Relaxed point defects in Au3Sc2YO6 (P63/mcm)

Each is one defect in a periodic cell, named by the atoms that it adds and removes. Nearby atoms may have rearranged, and its site needn't be the most stable one. Unless it was free, the lattice is the bulk crystal's, which may come from another functional.

Au in place of one Sc atom (Au19O36Sc11Y6, charge -1, atomic moments summing to 1 μB), loosely relaxed in r2SCAN:
72
Lattice="8.6804 5.0116 0 0 10.0233 0 0 0 12.1306" pbc="T T T"
Sc 5.704 6.634 0.002
Sc 2.882 8.328 0.06
Sc 5.779 13.347 0.073
O 4.76 4.947 0.977
O 1.882 6.701 0.997
O 4.791 8.3 0.989
O 1.975 10.012 0.996
O 4.867 11.648 0.962
O 7.693 13.396 0.979
O 2.26 3.178 1.096
O 7.44 6.459 1.074
O 7.601 10.359 1.086
Au 0.118 3.554 1.651
Au 4.785 4.988 3.005
Au 1.923 6.689 3.023
Au 4.808 8.349 3.013
Au 1.947 10.019 3.019
Au 4.837 11.639 2.994
Au 7.73 13.391 3.005
Au 2.358 3.276 3.095
Au 7.537 6.484 3.055
Au 7.502 10.395 3.087
O 4.816 5.026 5.045
O 4.825 11.681 5.044
O 7.739 13.378 5.046
O 1.989 3.369 5.078
O 1.939 6.681 5.064
O 7.721 6.669 5.064
O 4.831 8.376 5.055
O 1.929 10.034 5.058
O 7.689 10.075 5.074
Sc 0.009 3.354 5.911
Sc 5.795 3.35 5.908
Sc 5.795 6.7 5.935
Sc 2.901 8.362 5.923
Sc 0.015 6.7 5.968
Sc 2.901 11.697 5.958
Y 0.006 0.016 6.35
Y 2.908 5.029 6.377
Y 5.787 10.034 6.372
O 1.051 1.873 7.003
O 3.98 3.178 7.026
O 0.771 4.997 7.013
O 6.554 5.013 7.017
O 3.973 6.873 7.042
O 1.072 8.2 7.045
O 6.88 8.201 6.998
O 3.659 10.028 7.041
O 6.848 11.889 7.025
Au 1.109 1.8 9.041
Au 6.768 8.165 9.032
Au 3.95 3.199 9.057
Au 6.578 4.98 9.053
Au 0.787 5.052 9.054
Au 3.891 6.791 9.079
Au 1.037 8.279 9.082
Au 3.74 9.97 9.073
Au 6.826 11.859 9.055
O 1.263 1.679 11.019
O 0.771 5.227 11.039
O 6.599 8.059 11.007
O 3.965 3.183 11.072
O 6.563 4.959 11.07
O 3.808 6.743 11.104
O 1.037 8.336 11.107
O 3.787 9.919 11.093
O 6.807 11.854 11.068
Y 5.904 9.924 11.844
Y 2.75 4.914 11.88
Y 8.661 5.18 11.91
Sc 0.006 6.774 12.097
Sc 2.963 11.599 12.096

Au in place of one Sc atom (Au19O36Sc11Y6, charge -3, atomic moments summing to 0.8 μB), loosely relaxed in r2SCAN:
72
Lattice="8.6804 5.0116 0 0 10.0233 0 0 0 12.1306" pbc="T T T"
Sc 2.891 8.354 0.01
Sc 5.785 13.361 0.068
O 4.763 4.956 0.947
O 4.896 11.663 0.94
O 7.699 13.443 0.944
O 1.895 6.753 0.986
O 4.774 8.288 0.984
O 2.001 10.014 0.984
O 2.464 3.172 1.114
O 7.297 6.307 1.107
O 7.596 10.57 1.111
Au 8.668 8.32 1.819
Au 4.774 4.989 2.991
Au 1.936 6.696 3.014
Au 4.803 8.351 3.009
Au 1.948 10.014 3.01
Au 4.855 11.648 2.98
Au 7.734 13.408 2.985
Au 2.338 3.302 3.119
Au 7.422 6.342 3.121
Au 7.603 10.422 3.115
O 4.834 11.665 5.045
O 7.746 13.394 5.048
O 1.969 3.381 5.124
O 4.79 5.026 5.054
O 7.713 6.64 5.125
O 1.948 6.671 5.06
O 4.831 8.379 5.054
O 1.911 10.023 5.055
O 7.686 10.05 5.12
Sc 2.895 1.681 5.901
Sc 0.002 3.347 5.9
Sc 5.791 3.347 5.856
Sc 0.004 6.687 5.912
Sc 5.788 6.688 5.915
Sc 2.898 8.359 5.902
Y 0.001 0.001 6.383
Y 2.901 5.02 6.392
Y 5.786 10.034 6.377
O 1.056 1.859 7.005
O 3.986 3.165 7
O 0.767 5.003 7.015
O 6.538 4.995 7.003
O 3.964 6.879 7.034
O 1.076 8.177 7.032
O 6.863 8.196 7.008
O 3.647 10.028 7.03
O 6.847 11.898 6.999
Au 1.128 1.778 9.036
Au 3.958 3.208 9.03
Au 6.585 4.97 9.03
Au 0.816 5.086 9.047
Au 6.739 8.174 9.038
Au 6.821 11.857 9.029
Au 3.879 6.781 9.069
Au 1.035 8.297 9.069
Au 3.769 9.976 9.068
O 1.283 1.673 11.011
O 3.97 3.221 11.035
O 6.585 4.965 11.034
O 0.795 5.273 11.023
O 6.59 8.071 11.012
O 6.797 11.857 11.035
O 3.78 6.726 11.09
O 1.036 8.396 11.09
O 3.855 9.936 11.089
Y 2.718 4.894 11.964
Y 8.66 5.221 11.954
Y 5.976 9.93 11.959
Sc 5.677 6.622 12.103
Sc 0 6.799 12.106
Sc 2.991 11.635 12.109
